Relaxed structures from a DFT study of the reaction C3H8(g) → CH(CH3)2* + H* (dissociative adsorption) at two neighbouring top atoms (bare Si and bare Si) on otherwise H-covered 4H-SiC(0001)

They can include metastable forms and reference structures, such as a clean host or a free molecule. Learned potentials proposed many of the starting structures, and made any amorphous part.

A slab (C51H30Si48), relaxed in r2SCAN+rVV10 with the first 36 atoms held:
129
Lattice="10.6518 0 0 -5.3259 9.2247 0 0 0 27.5" pbc="T T F"
H 1.775 0 6
H 7.101 0 6
H -0.888 1.538 6
H 4.438 1.538 6
H 1.775 3.075 6
H 7.101 3.075 6
H -0.888 4.612 6
H 4.438 4.612 6
H -3.551 6.15 6
H 1.775 6.15 6
H -0.888 7.687 6
H 4.438 7.687 6
C 1.775 0 7.08
C 7.101 0 7.08
C -0.888 1.538 7.08
C 4.438 1.538 7.08
C 1.775 3.075 7.08
C 7.101 3.075 7.08
C -0.888 4.612 7.08
C 4.438 4.612 7.08
C -3.551 6.15 7.08
C 1.775 6.15 7.08
C -0.888 7.687 7.08
C 4.438 7.687 7.08
Si 3.551 0 7.707
Si 8.877 0 7.707
Si 0.888 1.538 7.707
Si 6.213 1.538 7.707
Si -1.775 3.075 7.707
Si 3.551 3.075 7.707
Si 0.888 4.612 7.707
Si 6.213 4.612 7.707
Si -1.775 6.15 7.707
Si 3.551 6.15 7.707
Si -4.438 7.687 7.707
Si 0.888 7.687 7.707
C 3.551 0 9.589
C 8.876 0 9.589
C 0.888 1.538 9.589
C 6.214 1.537 9.588
C -1.775 3.075 9.589
C 3.551 3.075 9.589
C 0.888 4.613 9.589
C 6.214 4.612 9.588
C -1.776 6.15 9.589
C 3.55 6.15 9.589
C -4.438 7.687 9.589
C 0.888 7.687 9.588
Si -0.001 0 10.222
Si 5.327 0 10.222
Si 2.663 1.538 10.223
Si 7.989 1.537 10.223
Si 0 3.076 10.222
Si 5.327 3.075 10.222
Si -2.663 4.613 10.223
Si 2.663 4.612 10.223
Si 5.325 6.149 10.222
Si -0.001 6.151 10.222
Si -2.663 7.687 10.223
Si 2.663 7.687 10.224
C 5.328 0 12.111
C 2.663 1.538 12.115
C 7.99 1.538 12.113
C -0.001 3.076 12.112
C 5.328 3.075 12.111
C -2.663 4.613 12.114
C 2.663 4.612 12.114
C 5.324 6.147 12.11
C -0.001 6.152 12.111
C -2.663 7.688 12.114
C 2.663 7.687 12.114
C 5.325 9.224 12.112
Si 3.551 0 12.74
Si 8.877 0 12.742
Si 0.888 1.538 12.737
Si 6.214 1.537 12.74
Si -1.775 3.075 12.742
Si 3.551 3.075 12.74
Si 0.887 4.613 12.738
Si 6.213 4.612 12.741
Si 3.551 6.15 12.742
Si -1.775 6.15 12.742
Si 0.888 7.687 12.742
Si 6.213 7.686 12.736
C 3.559 0.001 14.628
C 8.877 0 14.628
C 0.881 1.537 14.627
C 6.216 1.537 14.624
C -1.775 3.075 14.628
C 3.56 3.075 14.627
C 0.882 4.622 14.624
C 6.214 4.612 14.626
C 3.55 6.149 14.628
C -1.776 6.151 14.629
C 0.888 7.688 14.627
C 6.207 7.676 14.621
Si 7.101 0 15.244
Si 1.775 3.08 15.223
Si 7.101 3.074 15.244
Si -0.889 4.613 15.248
Si 4.44 4.614 15.249
Si 7.101 6.147 15.247
Si 1.775 6.152 15.248
Si 4.437 7.686 15.249
Si -3.553 9.217 15.217
Si 4.444 1.538 15.25
Si 9.76 1.538 15.252
Si -0.886 7.686 15.25
H 7.1 0.002 16.736
H 4.457 1.542 16.74
H 9.76 1.541 16.742
H 7.099 3.073 16.735
H -0.887 4.612 16.74
H 4.442 4.614 16.74
H 1.774 6.15 16.739
H 7.098 6.152 16.738
H -0.887 7.688 16.741
H 4.442 7.687 16.74
H 2.474 0.595 17.919
H 1.417 2.762 18.617
H 3.167 2.811 18.835
H 0.159 0.512 18.884
C 2.302 0.818 18.981
C 2.249 2.326 19.177
H -4.257 8.269 19.251
C 1.024 0.121 19.427
H 3.161 0.402 19.516
H 2.108 2.58 20.231
H 0.843 0.28 20.493

A slab (C51H30Si48), relaxed in r2SCAN+rVV10 with the first 36 atoms held:
129
Lattice="10.6518 0 0 -5.3259 9.2247 0 0 0 27.5" pbc="T T F"
H 1.775 0 6
H 7.101 0 6
H -0.888 1.538 6
H 4.438 1.538 6
H 1.775 3.075 6
H 7.101 3.075 6
H -0.888 4.612 6
H 4.438 4.612 6
H -3.551 6.15 6
H 1.775 6.15 6
H -0.888 7.687 6
H 4.438 7.687 6
C 1.775 0 7.08
C 7.101 0 7.08
C -0.888 1.538 7.08
C 4.438 1.538 7.08
C 1.775 3.075 7.08
C 7.101 3.075 7.08
C -0.888 4.612 7.08
C 4.438 4.612 7.08
C -3.551 6.15 7.08
C 1.775 6.15 7.08
C -0.888 7.687 7.08
C 4.438 7.687 7.08
Si 3.551 0 7.707
Si 8.877 0 7.707
Si 0.888 1.538 7.707
Si 6.213 1.538 7.707
Si -1.775 3.075 7.707
Si 3.551 3.075 7.707
Si 0.888 4.612 7.707
Si 6.213 4.612 7.707
Si -1.775 6.15 7.707
Si 3.551 6.15 7.707
Si -4.438 7.687 7.707
Si 0.888 7.687 7.707
C 3.551 0 9.589
C 8.876 0 9.589
C 0.888 1.537 9.589
C 6.214 1.537 9.588
C -1.775 3.075 9.589
C 3.551 3.075 9.589
C 0.887 4.613 9.589
C 6.214 4.612 9.588
C -1.776 6.15 9.588
C 3.55 6.15 9.588
C -4.438 7.687 9.589
C 0.888 7.687 9.588
Si 0 0 10.223
Si 5.327 0 10.222
Si 2.663 1.537 10.224
Si 7.989 1.537 10.223
Si 0 3.075 10.223
Si 5.327 3.075 10.222
Si -2.663 4.612 10.223
Si 2.663 4.612 10.223
Si 5.325 6.149 10.222
Si -0.001 6.151 10.222
Si -2.663 7.687 10.223
Si 2.663 7.687 10.223
C 0 -0.001 12.113
C 5.327 0 12.111
C 2.663 1.537 12.116
C 7.989 1.537 12.113
C 0 3.076 12.113
C 5.327 3.075 12.111
C -2.663 4.613 12.113
C 2.662 4.612 12.114
C 5.325 6.148 12.11
C -0.001 6.152 12.111
C -2.663 7.688 12.114
C 2.663 7.687 12.113
Si 3.551 -0.001 12.741
Si 8.876 0 12.742
Si 0.889 1.537 12.739
Si 6.214 1.537 12.74
Si -1.775 3.075 12.742
Si 3.551 3.075 12.74
Si 0.887 4.613 12.737
Si 6.214 4.612 12.741
Si -1.775 6.15 12.742
Si 3.55 6.149 12.741
Si 0.888 7.688 12.74
Si 6.213 7.686 12.737
C 3.559 0 14.629
C 8.877 0 14.627
C 0.882 1.538 14.631
C 6.215 1.538 14.625
C -1.775 3.075 14.627
C 3.559 3.075 14.627
C 0.882 4.623 14.623
C 6.214 4.612 14.626
C 3.549 6.148 14.627
C -1.776 6.151 14.628
C 0.889 7.688 14.624
C 6.207 7.677 14.623
Si 7.101 0 15.244
Si 1.775 3.082 15.222
Si 7.101 3.075 15.244
Si -0.89 4.613 15.248
Si 4.44 4.614 15.249
Si 7.101 6.148 15.247
Si 1.775 6.153 15.247
Si -0.884 7.685 15.248
Si 4.435 7.686 15.247
Si -3.552 9.218 15.225
Si 4.442 1.538 15.251
Si 9.759 1.538 15.252
H 7.1 0 16.736
H 4.448 1.542 16.739
H 9.755 1.541 16.741
H 7.101 3.074 16.735
H -0.888 4.612 16.739
H 4.441 4.614 16.739
H -3.552 6.152 16.739
H 1.774 6.152 16.737
H -0.876 7.681 16.738
H 4.434 7.682 16.737
H 1.805 1.644 18.017
H -2.342 8.72 18.552
H -4.928 8.875 18.597
C 1.799 1.241 19.04
H 3.949 0.882 19.067
H -0.376 1.141 19.14
C 3.013 0.346 19.24
C 0.493 0.497 19.283
H 1.862 2.109 19.703
H 0.455 0.102 20.301
H -2.287 9.17 20.256
